Relaxed point defects in HgMo2Te4 (P-3m1)

Each is one defect in a periodic cell, named by the atoms that it adds and removes. Nearby atoms may have rearranged, and its site needn't be the most stable one. Unless it was free, the lattice is the bulk crystal's, which may come from another functional.

One Mo vacancy (Hg18Mo35Te72, charge +2), relaxed in r2SCAN+rVV10:
125
Lattice="10.6049 0 0 5.3024 9.1841 0 0 0 33.7405" pbc="T T T"
Hg 10.592 8.176 1.192
Hg 7.157 2.046 1.329
Hg 5.234 5.109 1.349
Hg 3.418 2.031 1.375
Hg 10.59 2.055 1.39
Hg 8.842 5.083 1.375
Hg 12.266 5.057 1.384
Hg 7.039 8.24 1.39
Hg 14.157 8.289 1.354
Te 5.316 0.96 4.277
Te 8.894 7.172 4.292
Te 12.33 7.186 4.286
Te 7.061 4.065 4.444
Te 5.29 7.125 4.442
Te 3.466 4.037 4.501
Te 1.745 0.972 4.642
Te 10.562 4.089 4.622
Te 8.901 1.045 4.711
Mo 3.738 1.914 6.228
Mo 6.838 2.009 6.237
Mo 5.298 5.087 6.235
Mo 8.712 5.3 6.227
Mo 12.365 5.327 6.227
Mo 7.183 7.937 6.23
Mo 14.013 7.963 6.239
Mo 10.61 8.168 6.23
Te 1.734 0.979 7.797
Te 8.9 1.047 7.752
Te 10.561 4.077 7.819
Te 3.462 4.035 7.965
Te 7.065 4.069 8.025
Te 5.295 7.124 8.028
Te 5.303 0.955 8.18
Te 8.896 7.169 8.163
Te 12.317 7.171 8.173
Te 3.529 2.039 11.503
Te 7.078 2.039 11.506
Te 10.604 2.037 11.502
Te 5.301 5.097 11.502
Te 8.837 5.094 11.506
Te 12.371 5.094 11.504
Te 7.065 8.164 11.506
Te 10.608 8.163 11.528
Te 14.145 8.165 11.506
Mo 1.77 1.023 13.303
Mo 5.307 1.031 13.302
Mo 8.845 1.023 13.305
Mo 3.539 4.083 13.301
Mo 7.072 4.083 13.302
Mo 10.61 4.081 13.302
Mo 5.307 7.141 13.302
Mo 8.838 7.143 13.301
Mo 12.384 7.141 13.302
Te 3.534 2.039 15.104
Te 7.07 2.039 15.104
Te 10.606 2.039 15.106
Te 5.301 5.098 15.103
Te 8.836 5.099 15.102
Te 12.373 5.098 15.103
Te 7.069 8.16 15.103
Te 10.606 8.162 15.099
Te 14.142 8.16 15.104
Te 1.771 1.023 18.677
Te 5.306 1.024 18.678
Te 8.841 1.023 18.677
Te 3.539 4.085 18.678
Te 7.074 4.085 18.678
Te 10.608 4.085 18.678
Te 5.306 7.146 18.678
Te 8.841 7.146 18.677
Te 12.376 7.146 18.677
Mo 3.534 2.04 20.479
Mo 7.069 2.04 20.479
Mo 10.604 2.039 20.479
Mo 5.302 5.101 20.479
Mo 8.837 5.101 20.479
Mo 12.372 5.101 20.479
Mo 7.069 8.163 20.479
Mo 10.604 8.162 20.479
Mo 14.139 8.162 20.479
Te 1.772 1.024 22.267
Te 5.307 1.024 22.267
Te 8.842 1.024 22.267
Te 3.539 4.085 22.267
Te 7.075 4.085 22.267
Te 10.609 4.085 22.267
Te 5.307 7.147 22.267
Te 8.842 7.147 22.267
Te 12.377 7.147 22.267
Te 3.549 2.047 25.671
Te 7.082 2.047 25.672
Te 10.617 2.047 25.671
Te 5.315 5.108 25.67
Te 8.85 5.109 25.671
Te 12.385 5.11 25.671
Te 7.083 8.169 25.671
Te 10.617 8.17 25.672
Te 14.152 8.17 25.671
Mo 1.786 1.031 27.46
Mo 5.321 1.031 27.462
Mo 8.855 1.031 27.461
Mo 3.553 4.094 27.46
Mo 7.087 4.093 27.46
Mo 10.623 4.093 27.46
Mo 5.32 7.153 27.46
Mo 8.856 7.155 27.462
Mo 12.39 7.155 27.462
Te 3.547 2.048 29.259
Te 7.083 2.049 29.26
Te 10.618 2.047 29.256
Te 5.315 5.109 29.26
Te 8.849 5.107 29.259
Te 12.385 5.108 29.259
Te 7.081 8.169 29.259
Te 10.618 8.17 29.262
Te 14.154 8.169 29.26
Hg 1.783 1.004 32.388
Hg 5.304 1.044 32.395
Hg 8.869 1.008 32.384
Hg 3.522 4.054 32.414
Hg 7.075 4.088 32.426
Hg 10.606 4.061 32.391
Hg 5.338 7.135 32.444
Hg 8.802 7.101 32.401
Hg 12.424 7.092 32.416

One Mo vacancy (Hg18Mo35Te72, charge -2, atomic moments summing to 1.8 μB), relaxed in r2SCAN+rVV10:
125
Lattice="10.6049 0 0 5.3024 9.1841 0 0 0 33.7405" pbc="T T T"
Hg 10.609 8.195 1.292
Hg 3.486 2.053 1.446
Hg 7.176 2.058 1.411
Hg 10.667 2.117 1.421
Hg 5.273 5.029 1.404
Hg 7.064 8.296 1.435
Hg 14.172 8.323 1.418
Hg 8.983 5.096 1.466
Hg 12.371 5.135 1.45
Te 5.299 0.961 4.343
Te 5.26 7.071 4.417
Te 8.843 7.159 4.376
Te 12.33 7.175 4.367
Te 1.719 0.908 4.49
Te 3.418 4.01 4.53
Te 7.057 4.045 4.487
Te 10.513 4.086 4.533
Te 8.99 1.082 4.67
Mo 3.591 1.859 6.225
Mo 6.923 1.969 6.24
Mo 5.263 5.073 6.237
Mo 12.266 5.249 6.241
Mo 8.77 5.256 6.249
Mo 7.065 7.989 6.222
Mo 14.093 8.021 6.232
Mo 10.591 8.172 6.235
Te 8.983 1.084 7.8
Te 1.68 0.935 7.914
Te 3.419 4.001 7.946
Te 7.048 4.046 8.002
Te 10.509 4.129 8.001
Te 5.267 7.08 8.042
Te 5.277 0.96 8.119
Te 8.827 7.181 8.097
Te 12.329 7.175 8.103
Te 3.525 2.036 11.467
Te 7.071 2.036 11.47
Te 10.6 2.039 11.474
Te 5.292 5.093 11.47
Te 8.83 5.097 11.468
Te 12.365 5.096 11.465
Te 7.062 8.161 11.472
Te 10.599 8.159 11.485
Te 14.139 8.164 11.472
Mo 1.768 1.02 13.277
Mo 5.301 1.026 13.275
Mo 8.838 1.021 13.279
Mo 3.53 4.078 13.278
Mo 7.068 4.081 13.276
Mo 10.602 4.087 13.274
Mo 5.301 7.141 13.275
Mo 8.83 7.139 13.278
Mo 12.377 7.14 13.275
Te 3.53 2.036 15.07
Te 7.065 2.037 15.07
Te 10.601 2.04 15.069
Te 5.295 5.096 15.067
Te 8.831 5.097 15.07
Te 12.366 5.099 15.069
Te 7.063 8.159 15.07
Te 10.599 8.159 15.065
Te 14.136 8.16 15.07
Te 1.769 1.021 18.614
Te 5.304 1.021 18.613
Te 8.84 1.022 18.613
Te 3.536 4.082 18.614
Te 7.071 4.082 18.614
Te 10.606 4.084 18.613
Te 5.303 7.144 18.613
Te 8.84 7.144 18.611
Te 12.374 7.144 18.613
Mo 3.533 2.038 20.413
Mo 7.068 2.036 20.413
Mo 10.602 2.04 20.414
Mo 5.299 5.1 20.413
Mo 8.835 5.101 20.413
Mo 12.369 5.099 20.414
Mo 7.068 8.158 20.413
Mo 10.602 8.161 20.413
Mo 14.137 8.162 20.413
Te 1.77 1.021 22.211
Te 5.304 1.021 22.212
Te 8.84 1.022 22.213
Te 3.536 4.083 22.212
Te 7.071 4.082 22.211
Te 10.606 4.084 22.213
Te 5.304 7.145 22.212
Te 8.84 7.145 22.213
Te 12.374 7.144 22.212
Te 3.559 2.052 25.71
Te 7.091 2.051 25.711
Te 10.626 2.053 25.709
Te 5.323 5.114 25.709
Te 8.858 5.115 25.708
Te 12.393 5.116 25.709
Te 7.092 8.174 25.709
Te 10.625 8.174 25.709
Te 14.16 8.175 25.711
Mo 1.794 1.034 27.502
Mo 5.329 1.031 27.506
Mo 8.864 1.036 27.505
Mo 3.559 4.098 27.503
Mo 7.095 4.098 27.503
Mo 10.629 4.099 27.502
Mo 5.328 7.159 27.504
Mo 8.863 7.158 27.506
Mo 12.395 7.161 27.506
Te 3.556 2.052 29.305
Te 7.091 2.053 29.308
Te 10.628 2.053 29.304
Te 5.322 5.113 29.309
Te 8.858 5.112 29.308
Te 12.393 5.114 29.307
Te 7.09 8.174 29.309
Te 10.624 8.173 29.316
Te 14.162 8.175 29.309
Hg 1.815 1.01 32.436
Hg 5.319 1.045 32.442
Hg 8.903 1.04 32.447
Hg 10.624 4.088 32.44
Hg 3.539 4.063 32.487
Hg 7.092 4.092 32.495
Hg 5.313 7.131 32.514
Hg 8.732 7.056 32.523
Hg 12.41 7.117 32.47

One Mo vacancy (Hg18Mo35Te72, charge +1, atomic moments summing to 0.9 μB), relaxed in r2SCAN+rVV10:
125
Lattice="10.6049 0 0 5.3024 9.1841 0 0 0 33.7405" pbc="T T T"
Hg 10.6 8.176 1.167
Hg 7.197 2.06 1.33
Hg 5.271 5.142 1.343
Hg 3.369 2.032 1.364
Hg 10.575 2.046 1.355
Hg 12.226 5.016 1.377
Hg 8.838 5.079 1.395
Hg 7.046 8.249 1.409
Hg 14.199 8.307 1.359
Te 5.316 0.961 4.25
Te 8.892 7.173 4.314
Te 12.327 7.184 4.257
Te 7.056 4.07 4.447
Te 5.287 7.119 4.445
Te 3.458 4.035 4.477
Te 1.732 0.996 4.631
Te 10.573 4.071 4.607
Te 8.878 1.036 4.709
Mo 3.747 1.919 6.212
Mo 6.808 1.998 6.222
Mo 5.266 5.07 6.224
Mo 8.747 5.271 6.219
Mo 12.372 5.334 6.212
Mo 13.984 7.946 6.223
Mo 7.171 7.982 6.222
Mo 10.628 8.178 6.218
Te 8.875 1.035 7.732
Te 1.722 1.005 7.786
Te 10.575 4.058 7.811
Te 3.452 4.031 7.959
Te 7.056 4.071 8
Te 5.286 7.117 8.004
Te 8.896 7.171 8.121
Te 5.301 0.956 8.178
Te 12.315 7.17 8.174
Te 3.53 2.037 11.516
Te 7.078 2.037 11.516
Te 10.604 2.034 11.515
Te 5.302 5.096 11.513
Te 8.838 5.094 11.516
Te 12.372 5.093 11.516
Te 7.068 8.161 11.516
Te 10.607 8.16 11.54
Te 14.145 8.164 11.517
Mo 1.771 1.02 13.314
Mo 5.308 1.028 13.314
Mo 8.845 1.021 13.317
Mo 3.54 4.081 13.312
Mo 7.074 4.082 13.312
Mo 10.61 4.08 13.313
Mo 5.308 7.141 13.311
Mo 8.838 7.14 13.314
Mo 12.384 7.139 13.314
Te 3.535 2.037 15.115
Te 7.071 2.038 15.115
Te 10.607 2.037 15.116
Te 5.303 5.097 15.113
Te 8.837 5.097 15.114
Te 12.374 5.096 15.115
Te 7.069 8.158 15.114
Te 10.607 8.16 15.111
Te 14.143 8.158 15.115
Te 1.773 1.023 18.644
Te 5.307 1.023 18.644
Te 8.842 1.023 18.644
Te 3.54 4.085 18.644
Te 7.075 4.085 18.644
Te 10.61 4.084 18.644
Te 5.307 7.146 18.644
Te 8.842 7.146 18.644
Te 12.377 7.146 18.644
Mo 3.536 2.039 20.439
Mo 7.071 2.039 20.439
Mo 10.606 2.039 20.44
Mo 5.303 5.101 20.44
Mo 8.838 5.101 20.44
Mo 12.373 5.101 20.44
Mo 7.071 8.162 20.44
Mo 10.606 8.162 20.439
Mo 14.14 8.162 20.439
Te 1.773 1.023 22.236
Te 5.307 1.023 22.236
Te 8.842 1.023 22.236
Te 3.54 4.084 22.236
Te 7.075 4.084 22.236
Te 10.61 4.084 22.236
Te 5.307 7.146 22.236
Te 8.842 7.146 22.236
Te 12.377 7.146 22.236
Te 3.556 2.051 25.705
Te 7.088 2.051 25.704
Te 10.624 2.052 25.703
Te 5.32 5.112 25.701
Te 8.857 5.114 25.704
Te 12.392 5.114 25.704
Te 7.091 8.174 25.703
Te 10.625 8.175 25.705
Te 14.158 8.174 25.704
Mo 1.791 1.035 27.5
Mo 5.326 1.033 27.504
Mo 8.86 1.035 27.501
Mo 3.559 4.097 27.501
Mo 7.091 4.097 27.5
Mo 10.628 4.096 27.5
Mo 5.326 7.156 27.499
Mo 8.863 7.16 27.503
Mo 12.394 7.159 27.504
Te 3.552 2.051 29.294
Te 7.088 2.053 29.295
Te 10.622 2.05 29.291
Te 5.319 5.112 29.295
Te 8.854 5.111 29.293
Te 12.389 5.111 29.295
Te 7.086 8.173 29.292
Te 10.624 8.173 29.302
Te 14.16 8.172 29.294
Hg 1.758 0.992 32.379
Hg 8.846 0.994 32.37
Hg 5.292 1.076 32.41
Hg 3.518 4.058 32.431
Hg 7.065 4.085 32.422
Hg 10.574 4.051 32.382
Hg 5.344 7.148 32.432
Hg 8.772 7.083 32.41
Hg 12.458 7.067 32.435

One Mo vacancy (Hg18Mo35Te72, charge -1, atomic moments summing to 2.4 μB), relaxed in r2SCAN+rVV10:
125
Lattice="10.6049 0 0 5.3024 9.1841 0 0 0 33.7405" pbc="T T T"
Hg 10.566 8.17 1.241
Hg 3.438 2.057 1.415
Hg 7.166 2.071 1.369
Hg 10.632 2.1 1.405
Hg 5.294 5.072 1.386
Hg 8.968 5.094 1.433
Hg 12.36 5.09 1.41
Hg 7.045 8.292 1.448
Hg 14.2 8.355 1.435
Te 5.288 0.952 4.302
Te 12.313 7.162 4.318
Te 7.04 4.054 4.442
Te 5.27 7.094 4.426
Te 8.853 7.154 4.368
Te 3.441 4.017 4.524
Te 10.529 4.062 4.543
Te 1.699 0.957 4.558
Te 8.908 1.045 4.706
Mo 3.637 1.861 6.221
Mo 6.848 2.007 6.226
Mo 5.287 5.08 6.23
Mo 8.744 5.221 6.227
Mo 12.276 5.266 6.222
Mo 7.103 7.999 6.226
Mo 14.036 7.963 6.227
Mo 10.607 8.169 6.224
Te 8.898 1.04 7.749
Te 1.696 0.961 7.89
Te 3.434 4.014 7.931
Te 10.531 4.061 7.914
Te 7.038 4.054 8.015
Te 5.27 7.095 8.031
Te 5.277 0.949 8.14
Te 8.852 7.153 8.085
Te 12.305 7.153 8.126
Te 3.522 2.036 11.486
Te 7.069 2.034 11.489
Te 10.594 2.033 11.487
Te 5.29 5.093 11.486
Te 8.828 5.094 11.488
Te 12.363 5.092 11.486
Te 7.059 8.157 11.488
Te 10.597 8.157 11.503
Te 14.135 8.163 11.489
Mo 1.763 1.018 13.29
Mo 5.298 1.024 13.289
Mo 8.835 1.019 13.295
Mo 3.528 4.078 13.292
Mo 7.064 4.08 13.29
Mo 10.6 4.08 13.289
Mo 5.298 7.139 13.289
Mo 8.829 7.139 13.292
Mo 12.373 7.138 13.29
Te 3.525 2.034 15.085
Te 7.061 2.035 15.086
Te 10.599 2.036 15.086
Te 5.292 5.095 15.084
Te 8.828 5.095 15.085
Te 12.363 5.095 15.085
Te 7.06 8.157 15.085
Te 10.597 8.158 15.082
Te 14.132 8.156 15.086
Te 1.772 1.025 18.621
Te 5.307 1.025 18.621
Te 8.842 1.025 18.62
Te 3.54 4.087 18.62
Te 7.075 4.087 18.621
Te 10.61 4.087 18.621
Te 5.307 7.148 18.621
Te 8.842 7.148 18.62
Te 12.377 7.148 18.621
Mo 3.536 2.042 20.419
Mo 7.071 2.042 20.419
Mo 10.606 2.042 20.419
Mo 5.304 5.103 20.419
Mo 8.839 5.103 20.419
Mo 12.374 5.103 20.419
Mo 7.071 8.164 20.419
Mo 10.606 8.164 20.419
Mo 14.141 8.164 20.419
Te 1.773 1.025 22.217
Te 5.308 1.025 22.217
Te 8.843 1.025 22.217
Te 3.541 4.086 22.217
Te 7.076 4.086 22.217
Te 10.611 4.086 22.217
Te 5.308 7.148 22.217
Te 8.843 7.148 22.217
Te 12.378 7.148 22.217
Te 3.568 2.055 25.712
Te 7.099 2.055 25.712
Te 10.636 2.056 25.709
Te 5.332 5.116 25.709
Te 8.868 5.117 25.712
Te 12.403 5.119 25.711
Te 7.101 8.177 25.71
Te 10.635 8.178 25.712
Te 14.169 8.178 25.712
Mo 1.802 1.038 27.504
Mo 5.338 1.036 27.509
Mo 8.872 1.04 27.506
Mo 3.57 4.102 27.505
Mo 7.102 4.101 27.505
Mo 10.64 4.101 27.505
Mo 5.336 7.16 27.504
Mo 8.872 7.163 27.507
Mo 12.404 7.163 27.508
Te 3.564 2.056 29.305
Te 7.101 2.056 29.308
Te 10.636 2.055 29.303
Te 5.331 5.117 29.308
Te 8.866 5.115 29.304
Te 12.402 5.117 29.307
Te 7.096 8.178 29.305
Te 10.633 8.176 29.314
Te 14.171 8.177 29.306
Hg 1.815 1.007 32.423
Hg 5.328 1.049 32.44
Hg 8.905 1.021 32.429
Hg 10.611 4.07 32.419
Hg 3.542 4.068 32.464
Hg 7.096 4.097 32.464
Hg 8.706 7.064 32.476
Hg 12.456 7.132 32.477
Hg 5.315 7.15 32.501

One Te vacancy (Hg18Mo36Te71, charge +2), relaxed in r2SCAN+rVV10:
125
Lattice="10.6049 0 0 5.3024 9.1841 0 0 0 33.7405" pbc="T T T"
Hg 3.525 2.061 1.331
Hg 7.065 2.055 1.329
Hg 5.281 5.107 1.335
Hg 8.823 5.11 1.303
Hg 12.374 5.115 1.327
Hg 7.057 8.167 1.305
Hg 10.594 8.175 1.322
Hg 14.128 8.179 1.327
Hg 10.595 2.053 1.353
Te 1.76 1.016 4.481
Te 5.294 1.017 4.482
Te 8.828 1.016 4.482
Te 3.526 4.077 4.482
Te 7.062 4.078 4.481
Te 10.597 4.079 4.482
Te 5.295 7.139 4.481
Te 8.829 7.139 4.482
Te 12.365 7.139 4.482
Mo 3.522 2.032 6.284
Mo 7.057 2.033 6.284
Mo 10.592 2.032 6.284
Mo 5.29 5.094 6.284
Mo 8.825 5.094 6.285
Mo 12.36 5.094 6.285
Mo 7.057 8.155 6.284
Mo 10.593 8.155 6.283
Mo 14.128 8.154 6.284
Te 1.762 1.018 8.071
Te 5.297 1.018 8.071
Te 8.832 1.018 8.07
Te 3.53 4.079 8.071
Te 7.064 4.079 8.071
Te 10.599 4.079 8.071
Te 5.297 7.14 8.071
Te 8.832 7.141 8.071
Te 12.367 7.141 8.071
Te 3.531 2.039 11.506
Te 7.066 2.039 11.506
Te 10.601 2.039 11.506
Te 5.299 5.101 11.506
Te 8.834 5.101 11.506
Te 12.369 5.101 11.506
Te 7.066 8.162 11.506
Te 10.601 8.162 11.506
Te 14.136 8.162 11.506
Mo 1.769 1.024 13.295
Mo 5.304 1.024 13.295
Mo 8.839 1.024 13.295
Mo 3.537 4.085 13.295
Mo 7.072 4.085 13.295
Mo 10.607 4.085 13.295
Mo 5.304 7.147 13.295
Mo 8.839 7.147 13.295
Mo 12.374 7.147 13.295
Te 3.533 2.04 15.096
Te 7.068 2.04 15.096
Te 10.602 2.04 15.096
Te 5.3 5.102 15.096
Te 8.835 5.101 15.096
Te 12.37 5.101 15.096
Te 7.067 8.163 15.096
Te 10.602 8.163 15.096
Te 14.138 8.163 15.096
Te 1.768 1.021 18.653
Te 5.302 1.023 18.653
Te 8.837 1.02 18.654
Te 3.534 4.082 18.656
Te 7.069 4.082 18.654
Te 10.605 4.083 18.653
Te 5.301 7.142 18.654
Te 8.836 7.143 18.654
Te 12.373 7.143 18.653
Mo 3.531 2.036 20.457
Mo 7.066 2.037 20.457
Mo 10.602 2.039 20.452
Mo 5.299 5.099 20.457
Mo 8.833 5.097 20.455
Mo 12.367 5.1 20.457
Mo 7.064 8.161 20.455
Mo 10.602 8.162 20.451
Mo 14.136 8.161 20.456
Te 1.766 1.024 22.243
Te 5.305 1.02 22.244
Te 8.842 1.024 22.242
Te 3.536 4.084 22.244
Te 7.071 4.083 22.245
Te 10.606 4.081 22.243
Te 5.304 7.146 22.245
Te 8.842 7.147 22.238
Te 12.371 7.148 22.242
Te 8.868 5.13 25.642
Te 12.357 5.116 25.647
Te 7.109 8.18 25.646
Te 3.535 2.024 25.652
Te 7.085 2.019 25.666
Te 10.609 2.046 25.652
Te 5.313 5.113 25.716
Te 10.616 8.174 25.743
Te 14.123 8.19 25.665
Mo 1.75 1.035 27.405
Mo 8.884 1.049 27.423
Mo 3.472 4.053 27.446
Mo 7.165 4.06 27.448
Mo 10.608 4.07 27.403
Mo 5.325 7.244 27.448
Mo 5.308 1.065 27.493
Mo 8.819 7.135 27.49
Mo 12.409 7.129 27.492
Te 5.31 5.111 29.189
Te 3.457 2.046 29.267
Te 7.154 2.048 29.265
Te 8.889 5.038 29.284
Te 12.334 5.035 29.272
Te 7.039 8.243 29.281
Te 10.613 8.171 29.274
Te 14.183 8.235 29.267
Hg 1.743 1.046 32.391
Hg 5.299 1.005 32.385
Hg 8.872 1.019 32.374
Hg 10.633 4.018 32.39
Hg 3.575 4.083 32.357
Hg 7.061 4.065 32.359
Hg 5.3 7.121 32.36
Hg 8.828 7.115 32.362
Hg 12.373 7.119 32.38

One Te vacancy (Hg18Mo36Te71, charge +1, atomic moments summing to 0.8 μB), relaxed in r2SCAN+rVV10:
125
Lattice="10.6049 0 0 5.3024 9.1841 0 0 0 33.7405" pbc="T T T"
Hg 3.528 2.063 1.328
Hg 7.068 2.053 1.326
Hg 10.597 2.053 1.349
Hg 5.283 5.107 1.341
Hg 8.824 5.112 1.3
Hg 12.378 5.116 1.325
Hg 7.059 8.168 1.302
Hg 10.597 8.177 1.319
Hg 14.128 8.181 1.324
Te 1.757 1.015 4.464
Te 5.292 1.016 4.464
Te 8.826 1.015 4.465
Te 3.523 4.077 4.465
Te 7.06 4.078 4.463
Te 10.594 4.079 4.463
Te 5.292 7.139 4.462
Te 8.827 7.138 4.463
Te 12.362 7.138 4.464
Mo 3.519 2.031 6.264
Mo 7.054 2.032 6.263
Mo 10.589 2.032 6.263
Mo 5.287 5.093 6.262
Mo 8.821 5.093 6.264
Mo 12.356 5.093 6.264
Mo 7.054 8.153 6.264
Mo 10.589 8.154 6.263
Mo 14.125 8.153 6.264
Te 1.757 1.015 8.056
Te 5.292 1.016 8.056
Te 8.827 1.016 8.055
Te 3.525 4.077 8.055
Te 7.059 4.078 8.056
Te 10.594 4.077 8.056
Te 5.292 7.137 8.056
Te 8.827 7.139 8.056
Te 12.362 7.139 8.056
Te 3.532 2.039 11.522
Te 7.067 2.039 11.522
Te 10.602 2.039 11.522
Te 5.3 5.101 11.522
Te 8.835 5.101 11.522
Te 12.37 5.101 11.522
Te 7.067 8.162 11.522
Te 10.602 8.162 11.522
Te 14.137 8.162 11.522
Mo 1.77 1.024 13.316
Mo 5.304 1.023 13.316
Mo 8.839 1.023 13.316
Mo 3.537 4.085 13.316
Mo 7.072 4.085 13.316
Mo 10.607 4.085 13.316
Mo 5.304 7.146 13.316
Mo 8.839 7.146 13.316
Mo 12.374 7.146 13.316
Te 3.533 2.04 15.115
Te 7.068 2.04 15.114
Te 10.603 2.04 15.114
Te 5.3 5.101 15.115
Te 8.835 5.101 15.114
Te 12.37 5.101 15.114
Te 7.068 8.163 15.115
Te 10.603 8.163 15.115
Te 14.138 8.163 15.115
Te 1.769 1.022 18.63
Te 5.303 1.022 18.629
Te 8.837 1.021 18.63
Te 3.536 4.082 18.635
Te 7.07 4.083 18.632
Te 10.606 4.083 18.63
Te 5.303 7.144 18.631
Te 8.837 7.144 18.63
Te 12.374 7.143 18.629
Mo 3.531 2.036 20.431
Mo 7.065 2.037 20.43
Mo 10.601 2.037 20.428
Mo 5.299 5.099 20.432
Mo 8.834 5.098 20.43
Mo 12.367 5.099 20.431
Mo 7.065 8.16 20.429
Mo 10.602 8.161 20.426
Mo 14.135 8.16 20.43
Te 1.767 1.021 22.22
Te 5.304 1.019 22.221
Te 8.839 1.021 22.22
Te 3.536 4.082 22.222
Te 7.071 4.082 22.222
Te 10.605 4.081 22.22
Te 5.303 7.145 22.222
Te 8.84 7.145 22.218
Te 12.371 7.146 22.221
Te 10.611 2.048 25.643
Te 3.533 2.027 25.681
Te 7.09 2.022 25.69
Te 5.316 5.115 25.733
Te 8.871 5.129 25.672
Te 12.358 5.114 25.674
Te 7.107 8.187 25.68
Te 14.128 8.193 25.689
Te 10.62 8.177 25.756
Mo 1.729 1.051 27.435
Mo 8.908 1.062 27.446
Mo 10.61 4.046 27.43
Mo 5.311 1.06 27.519
Mo 3.483 4.06 27.476
Mo 7.157 4.066 27.476
Mo 8.832 7.142 27.517
Mo 12.405 7.135 27.517
Mo 5.325 7.233 27.478
Te 5.312 5.109 29.227
Te 3.454 2.049 29.291
Te 7.163 2.051 29.286
Te 8.896 5.034 29.302
Te 12.335 5.033 29.295
Te 7.038 8.249 29.301
Te 10.617 8.175 29.303
Te 14.19 8.24 29.288
Hg 1.744 1.05 32.388
Hg 5.298 1.003 32.385
Hg 8.878 1.022 32.371
Hg 10.636 4.015 32.388
Hg 3.584 4.088 32.36
Hg 7.057 4.063 32.365
Hg 5.296 7.118 32.366
Hg 8.827 7.115 32.362
Hg 12.369 7.118 32.38

One interstitial Hg atom (Hg19Mo36Te72, charge +2), relaxed in r2SCAN+rVV10:
127
Lattice="10.6049 0 0 5.3024 9.1841 0 0 0 33.7405" pbc="T T T"
Hg 14.129 8.218 1.428
Hg 7.172 8.257 1.415
Hg 7.104 2.114 1.516
Hg 10.574 2.07 1.531
Hg 8.93 5.138 1.482
Hg 5.53 5.182 1.473
Hg 12.46 5.193 1.481
Hg 10.615 8.181 1.518
Hg 3.637 2.183 1.567
Te 1.712 0.992 4.572
Te 5.247 0.993 4.58
Te 8.779 0.989 4.579
Te 7.015 4.049 4.58
Te 10.55 4.048 4.577
Te 3.478 4.056 4.578
Te 5.243 7.113 4.567
Te 8.78 7.109 4.576
Te 12.311 7.114 4.577
Mo 3.471 2.006 6.367
Mo 7.007 2.006 6.371
Mo 10.544 2.002 6.368
Mo 5.241 5.07 6.367
Mo 8.775 5.062 6.369
Mo 12.308 5.068 6.369
Mo 7.005 8.128 6.363
Mo 10.539 8.127 6.369
Mo 14.076 8.125 6.367
Te 1.709 0.986 8.163
Te 5.24 0.988 8.166
Te 8.778 0.986 8.165
Te 7.009 4.05 8.167
Te 10.546 4.047 8.166
Te 3.475 4.052 8.164
Te 5.243 7.112 8.163
Te 8.774 7.109 8.162
Te 12.311 7.112 8.166
Te 3.525 2.024 11.638
Te 7.06 2.024 11.638
Te 10.595 2.023 11.638
Te 5.292 5.085 11.638
Te 8.827 5.085 11.638
Te 12.362 5.085 11.638
Te 7.059 8.146 11.638
Te 10.595 8.147 11.638
Te 14.13 8.146 11.638
Mo 1.762 1.008 13.433
Mo 5.297 1.008 13.433
Mo 8.832 1.007 13.433
Mo 3.53 4.069 13.433
Mo 7.065 4.069 13.433
Mo 10.599 4.069 13.433
Mo 5.297 7.13 13.434
Mo 8.832 7.13 13.433
Mo 12.367 7.13 13.433
Te 3.525 2.023 15.223
Te 7.06 2.023 15.223
Te 10.595 2.023 15.223
Te 5.293 5.084 15.223
Te 8.828 5.085 15.223
Te 12.363 5.085 15.223
Te 7.06 8.146 15.223
Te 10.595 8.146 15.222
Te 14.13 8.146 15.223
Te 1.811 1.022 18.595
Te 5.346 1.022 18.596
Te 8.88 1.022 18.596
Te 3.578 4.083 18.596
Te 7.113 4.083 18.596
Te 10.648 4.083 18.596
Te 5.345 7.144 18.595
Te 8.88 7.144 18.596
Te 12.415 7.144 18.596
Mo 3.574 2.037 20.384
Mo 7.108 2.037 20.384
Mo 10.643 2.037 20.383
Mo 5.341 5.098 20.383
Mo 8.876 5.098 20.384
Mo 12.411 5.098 20.383
Mo 7.108 8.16 20.383
Mo 10.644 8.159 20.383
Mo 14.179 8.159 20.383
Te 1.811 1.02 22.178
Te 5.346 1.019 22.179
Te 8.881 1.02 22.178
Te 3.578 4.082 22.178
Te 7.113 4.082 22.178
Te 10.648 4.081 22.178
Te 5.346 7.143 22.178
Te 8.881 7.143 22.178
Te 12.416 7.143 22.178
Te 3.615 2.082 25.625
Te 7.15 2.075 25.619
Te 10.683 2.082 25.628
Te 5.382 5.147 25.629
Te 8.913 5.145 25.621
Te 12.453 5.144 25.622
Te 7.148 8.203 25.626
Te 10.687 8.192 25.627
Te 14.223 8.198 25.628
Mo 1.851 1.06 27.424
Mo 5.387 1.055 27.417
Mo 8.917 1.056 27.422
Mo 3.614 4.13 27.424
Mo 7.153 4.121 27.418
Mo 10.687 4.136 27.42
Mo 5.39 7.193 27.434
Mo 8.915 7.185 27.427
Mo 12.465 7.179 27.43
Te 3.615 2.08 29.195
Te 7.146 2.073 29.199
Te 10.675 2.085 29.196
Te 5.383 5.137 29.215
Te 8.91 5.136 29.213
Te 12.448 5.136 29.225
Te 7.155 8.207 29.227
Te 10.685 8.191 29.208
Te 14.22 8.202 29.229
Hg 5.095 0.354 32.426
Hg 10.801 0.848 32.396
Hg 7.99 1.117 32.364
Hg 2.743 2.07 32.382
Hg 7.05 4.045 32.423
Hg 10.706 4.142 32.44
Hg 9.059 6.807 32.417
Hg 5.829 7.093 32.433
Hg 12.596 7.187 32.418
Hg 3.776 4.745 32.471
